Relaxed structures from a DFT study of these cases:
- Re on Cu's site in CuAl2 (I4/mcm)
- Re on Al's site in CuAl2 (I4/mcm)

They can include metastable forms and reference structures, such as a clean host or a free molecule. Learned potentials proposed many of the starting structures, and made any amorphous part.

A periodic cell (Al128Cu63Re), relaxed in r2SCAN:
192
Lattice="-12.0028 0 -9.6007 0 12.0028 -9.6007 12.0028 0 -9.6007" pbc="T T T"
Al 0.972 9.951 -26.351
Al -2.052 11.031 -26.351
Al 0.962 8.05 -24.008
Al -0.958 9.949 -23.969
Al -3.953 11.04 -24.008
Al 2.054 11.045 -23.969
Cu 0 6.018 -22.807
Cu -3.006 8.999 -22.799
Cu 3.004 8.997 -22.799
Al 0.973 3.998 -21.611
Al 2.052 6.956 -21.604
Al -0.959 8.059 -21.609
Al -5.047 9.951 -21.604
Al 0.962 9.962 -21.593
Al -8.005 11.03 -21.611
Al -2.04 11.041 -21.593
Al 3.944 11.044 -21.609
Cu 0 6.035 -20.402
Cu -3.005 8.998 -20.402
Cu 3.005 8.998 -20.402
Al 0.945 2.069 -19.209
Al -0.973 3.998 -19.193
Al -3.965 5.048 -19.198
Al 2.037 5.042 -19.195
Al -2.052 6.956 -19.199
Al 3.957 6.955 -19.201
Al -5.048 8.046 -19.201
Al 6.955 8.038 -19.198
Al 0.959 8.059 -19.194
Al -6.961 9.966 -19.195
Al -0.962 9.962 -19.21
Al 5.047 9.951 -19.199
Al -3.944 11.044 -19.194
Al 2.04 11.041 -19.21
Al 8.005 11.03 -19.193
Al -9.933 11.058 -19.209
Cu -2.99 2.996 -18.005
Cu 2.996 2.99 -18.005
Cu -6.001 6.001 -17.999
Cu 0 6.018 -17.996
Cu 6.001 6.001 -17.999
Cu -9.013 9.007 -18.005
Cu -3.004 8.997 -18.005
Cu 3.006 8.999 -18.005
Cu 9.007 9.013 -18.005
Cu 0 0 -17.903
Al 2.052 0.972 -16.751
Al -0.972 2.052 -16.751
Al 5.053 2.054 -16.799
Al 0.954 3.948 -16.818
Al -5.038 3.959 -16.803
Al 6.958 3.958 -16.8
Al -8.044 5.045 -16.8
Al 3.959 5.038 -16.803
Al -2.054 5.053 -16.799
Al -9.948 6.95 -16.799
Al -3.958 6.958 -16.8
Al 2.051 6.951 -16.798
Al 8.044 6.965 -16.803
Al -6.965 8.044 -16.803
Al 5.045 8.044 -16.8
Al -0.962 8.05 -16.795
Al 0.958 9.949 -16.834
Al 6.95 9.948 -16.799
Al -5.051 9.952 -16.798
Al -8.055 11.049 -16.818
Al -2.054 11.045 -16.834
Al 3.953 11.04 -16.795
Cu 0 0 -15.559
Cu -3.012 3.002 -15.595
Cu 3.002 3.012 -15.595
Cu -6.001 6.001 -15.601
Cu 0.001 6.001 -15.601
Cu 6.001 6.001 -15.601
Cu -8.991 9.001 -15.595
Cu -3.012 9.001 -15.607
Cu 3.002 8.991 -15.607
Cu 9.001 8.991 -15.595
Al -0.972 9.951 -14.452
Al 2.052 11.031 -14.452
Al -2.054 0.958 -14.369
Al 3.953 0.962 -14.408
Al -5.051 2.051 -14.405
Al 0.958 2.054 -14.369
Al 6.95 2.054 -14.404
Al -6.965 3.959 -14.399
Al -0.962 3.953 -14.408
Al 5.045 3.958 -14.403
Al -3.958 5.045 -14.403
Al 8.044 5.038 -14.399
Al -9.948 5.053 -14.404
Al 2.051 5.051 -14.405
Al -8.044 6.958 -14.403
Al -2.054 6.95 -14.404
Al 3.959 6.965 -14.399
Al 9.952 6.951 -14.405
Al -5.038 8.044 -14.399
Al 6.958 8.044 -14.403
Al 0.954 8.055 -14.385
Al 5.053 9.948 -14.404
Al -6.951 9.952 -14.405
Al -3.948 11.049 -14.385
Cu -5.984 0 -13.206
Cu 0 0 -13.191
Cu 5.984 0 -13.206
Cu -9.013 2.996 -13.198
Cu -3.004 3.006 -13.198
Cu 3.006 3.004 -13.198
Cu 9.007 2.99 -13.198
Cu -6.001 6.001 -13.203
Cu 0 5.984 -13.206
Cu 6.001 6.001 -13.203
Cu -2.99 9.007 -13.198
Cu 2.996 9.013 -13.198
Al -9.933 0.945 -11.993
Al -3.944 0.959 -12.008
Al 2.04 0.962 -11.992
Al 8.005 0.973 -12.01
Al -6.961 2.037 -12.007
Al -0.962 2.04 -11.992
Al 5.047 2.052 -12.003
Al 11.058 2.069 -11.993
Al 0.959 3.944 -12.008
Al -5.048 3.957 -12.002
Al 6.955 3.965 -12.005
Al -8.038 5.048 -12.005
Al -2.052 5.047 -12.003
Al 3.957 5.048 -12.002
Al 9.966 5.042 -12.007
Al -3.965 6.955 -12.005
Al 2.037 6.961 -12.007
Al 8.046 6.955 -12.002
Al -6.955 8.046 -12.002
Al -0.973 8.005 -12.01
Al 5.048 8.038 -12.005
Al 0.945 9.933 -11.993
Al -5.042 9.966 -12.007
Al -2.069 11.058 -11.993
Cu -5.968 0 -10.801
Cu 0 0 -10.801
Cu 5.968 0 -10.801
Cu -8.976 3.027 -10.801
Cu -3.005 3.005 -10.801
Cu 3.005 3.005 -10.801
Cu 8.976 3.027 -10.801
Cu -6.001 6.001 -10.801
Cu 0 5.968 -10.801
Cu 6.001 6.001 -10.801
Cu -3.027 8.976 -10.801
Cu 3.027 8.976 -10.801
Al 9.933 0.945 -9.609
Al -8.005 0.973 -9.592
Al -2.04 0.962 -9.61
Al 3.944 0.959 -9.593
Al 0.962 2.04 -9.61
Al 6.961 2.037 -9.595
Al -5.047 2.052 -9.598
Al -0.959 3.944 -9.593
Al -6.955 3.965 -9.597
Al 5.048 3.957 -9.6
Al -3.957 5.048 -9.6
Al 2.052 5.047 -9.598
Al -2.037 6.961 -9.595
Al 3.965 6.955 -9.597
Al 0.973 8.005 -9.592
Al -0.945 9.933 -9.609
Cu -5.984 0 -8.395
Cu 0 0 -8.411
Cu 5.984 0 -8.395
Cu -3.006 3.004 -8.404
Cu 3.004 3.006 -8.404
Cu 0 5.984 -8.395
Al -3.953 0.962 -7.194
Al 2.054 0.958 -7.233
Al 8.055 0.954 -7.217
Al -0.958 2.054 -7.233
Al 5.051 2.051 -7.197
Al 0.962 3.953 -7.194
Al -2.051 5.051 -7.197
Al -0.954 8.055 -7.217
Cu -6.001 -0.001 -6
Cu 0 0 -6.043
Cu 6.001 0.001 -6
Cu -3.002 3.012 -6.006
Cu 3.012 3.002 -6.006
Cu -0.001 6.001 -6
Al -2.052 0.972 -4.851
Al 0.972 2.052 -4.851
Al 3.948 0.954 -4.784
Al -0.954 3.948 -4.784
Cu 0 0 -3.698
Re 0 0 -1.2

A periodic cell (Al127Cu64Re), relaxed in r2SCAN:
192
Lattice="-12.0028 0 -9.6007 0 12.0028 -9.6007 12.0028 0 -9.6007" pbc="T T T"
Al 0.958 8.054 -24.017
Al -0.948 9.96 -24.017
Al -3.961 11.043 -24.009
Al 2.051 11.053 -24.01
Cu 0.004 6.015 -22.809
Cu -2.987 9.007 -22.809
Cu 2.995 9.009 -22.803
Cu -6.016 11.992 -22.802
Cu 0.007 11.997 -22.803
Al 0.957 3.977 -21.602
Al -2.037 5.053 -21.602
Al -3.949 6.965 -21.602
Al 2.041 6.965 -21.602
Al 5.03 8.038 -21.602
Al -0.952 8.05 -21.602
Al -5.025 9.959 -21.602
Al 0.95 9.953 -21.602
Al 6.935 9.951 -21.602
Al -2.037 11.043 -21.602
Al 3.966 11.052 -21.602
Cu 0.004 6.015 -20.394
Cu -2.987 9.007 -20.394
Cu 2.995 9.009 -20.401
Cu -6.016 11.992 -20.402
Cu 0.007 11.997 -20.401
Al -10.063 10.942 -19.366
Al 0.948 2.043 -19.202
Al -0.953 3.971 -19.199
Al 2.041 5.041 -19.195
Al -3.948 5.054 -19.197
Al -2.036 6.966 -19.192
Al 3.954 6.959 -19.197
Al -5.031 8.049 -19.199
Al 6.934 8.039 -19.19
Al 0.958 8.054 -19.186
Al -6.959 9.951 -19.202
Al -0.948 9.96 -19.186
Al 5.039 9.967 -19.2
Al -3.961 11.043 -19.195
Al 8.048 11.042 -19.209
Al 2.051 11.053 -19.193
Cu 0.002 0.013 -18.001
Cu -2.999 3.001 -18.003
Cu 2.995 2.988 -18.004
Cu -6.001 6.003 -18.003
Cu 0.004 6.014 -17.983
Cu 5.994 5.996 -17.999
Cu -8.989 9.004 -18.001
Cu -2.988 9.006 -17.983
Cu 3.003 9.003 -18
Cu 9.032 9.008 -18.023
Cu -6.014 11.998 -18.004
Al 2.046 0.95 -16.806
Al -0.953 2.053 -16.793
Al -5.046 3.956 -16.805
Al 0.958 3.97 -16.79
Al 6.957 3.956 -16.798
Al -2.041 5.046 -16.794
Al 3.953 5.042 -16.8
Al -3.956 6.961 -16.794
Al 2.054 6.966 -16.784
Al 8.046 6.961 -16.809
Al -6.95 8.05 -16.793
Al 5.053 8.05 -16.81
Al -0.935 8.067 -16.784
Al -11.011 9.994 -16.831
Al -5.032 9.96 -16.79
Al 0.992 9.994 -16.772
Al 6.971 9.96 -16.813
Al -8.053 11.048 -16.806
Al 3.95 11.048 -16.797
Al -2.036 11.056 -16.784
Al 9.967 11.056 -16.818
Cu 0.001 0.003 -15.603
Cu -3.006 2.994 -15.603
Cu 3 2.999 -15.604
Cu -6.009 5.996 -15.603
Cu 0.006 6.031 -15.58
Cu 6.002 6.003 -15.6
Cu -8.999 9.003 -15.603
Cu -2.971 9.008 -15.58
Cu 3.014 9.004 -15.601
Cu 9.014 9.006 -15.619
Cu 5.989 11.998 -15.598
Al -2.043 0.953 -14.406
Al 3.963 0.962 -14.404
Al -5.057 2.037 -14.401
Al 0.965 2.039 -14.402
Al 6.96 2.043 -14.406
Al -6.965 3.945 -14.401
Al -0.963 3.933 -14.413
Al 5.044 3.96 -14.406
Al -9.962 5.041 -14.408
Al -3.977 5.025 -14.398
Al 2.04 5.048 -14.393
Al 8.055 5.054 -14.406
Al -2.08 6.922 -14.399
Al -8.049 6.959 -14.406
Al 3.968 6.955 -14.401
Al 9.966 6.966 -14.411
Al -5.069 8.039 -14.413
Al 6.972 8.049 -14.403
Al -6.963 9.967 -14.402
Al 5.044 9.951 -14.4
Al -3.954 11.042 -14.393
Al 0.976 8.084 -14.341
Al -0.919 9.978 -14.341
Al 1.94 10.942 -14.236
Cu 6.017 0.005 -13.2
Cu -9.013 2.986 -13.201
Cu -3.011 2.983 -13.2
Cu 3.006 3.017 -13.2
Cu 8.994 3.012 -13.203
Cu -6.019 5.991 -13.2
Cu -0.024 5.951 -13.206
Cu 6.013 5.994 -13.203
Cu -3.051 8.978 -13.206
Cu 3.052 8.962 -13.193
Al -3.97 0.942 -12.001
Al 8.083 0.942 -12.001
Al 2.05 0.966 -12.001
Al -6.977 2.025 -12.001
Al -0.964 2.029 -12.001
Al 5.051 2.05 -12.001
Al 11.038 2.085 -12.001
Al -5.066 3.936 -12.001
Al 0.949 3.934 -12.001
Al 6.961 3.961 -12.001
Al -8.06 5.033 -12.001
Al -2.062 5.028 -12.001
Al 3.943 5.082 -12.001
Al -3.974 6.94 -12.001
Al 1.97 7.014 -12.001
Al -1.039 7.963 -12.001
Al 5.085 8.037 -12.001
Re 0.729 9.731 -12.001
Al -1.988 10.972 -12.001
Al 3.923 11.02 -12.001
Cu 6.017 0.005 -10.801
Cu -9.013 2.986 -10.801
Cu -3.011 2.983 -10.802
Cu 3.006 3.017 -10.801
Cu 8.994 3.012 -10.799
Cu -6.019 5.991 -10.802
Cu -0.024 5.951 -10.796
Cu 6.013 5.994 -10.799
Cu -3.051 8.978 -10.796
Cu 3.052 8.962 -10.808
Al 0.976 8.084 -9.66
Al -0.919 9.978 -9.66
Al -8.117 0.885 -9.611
Al -2.043 0.953 -9.596
Al 3.963 0.962 -9.598
Al 9.956 0.967 -9.601
Al -5.057 2.037 -9.6
Al 0.965 2.039 -9.6
Al 6.96 2.043 -9.595
Al -6.965 3.945 -9.6
Al -0.963 3.933 -9.589
Al 5.044 3.96 -9.595
Al -3.977 5.025 -9.604
Al 2.04 5.048 -9.608
Al -2.08 6.922 -9.602
Al 3.968 6.955 -9.601
Cu 0.001 0.003 -8.399
Cu 6 0 -8.398
Cu -3.006 2.994 -8.398
Cu 3 2.999 -8.398
Cu 0.006 6.031 -8.422
Al 2.046 0.95 -7.196
Al -3.96 0.952 -7.199
Al 8.043 0.952 -7.202
Al -6.963 2.039 -7.213
Al 5.04 2.039 -7.188
Al -0.953 2.053 -7.209
Al 0.958 3.97 -7.212
Al -2.041 5.046 -7.208
Al 3.953 5.042 -7.202
Al 2.054 6.966 -7.218
Al -0.935 8.067 -7.218
Cu -6.003 0 -6.003
Cu 0.002 0.013 -6.001
Cu -2.999 3.001 -5.999
Cu 2.995 2.988 -5.998
Cu 0.004 6.014 -6.018
Al 3.885 0.885 -4.79
Al -2.047 0.967 -4.8
Al 0.948 2.043 -4.799
Al -0.953 3.971 -4.803
Cu -0.04 0.052 -3.593
Al 2.018 0.923 -2.4
Cu -0.04 0.052 -1.208
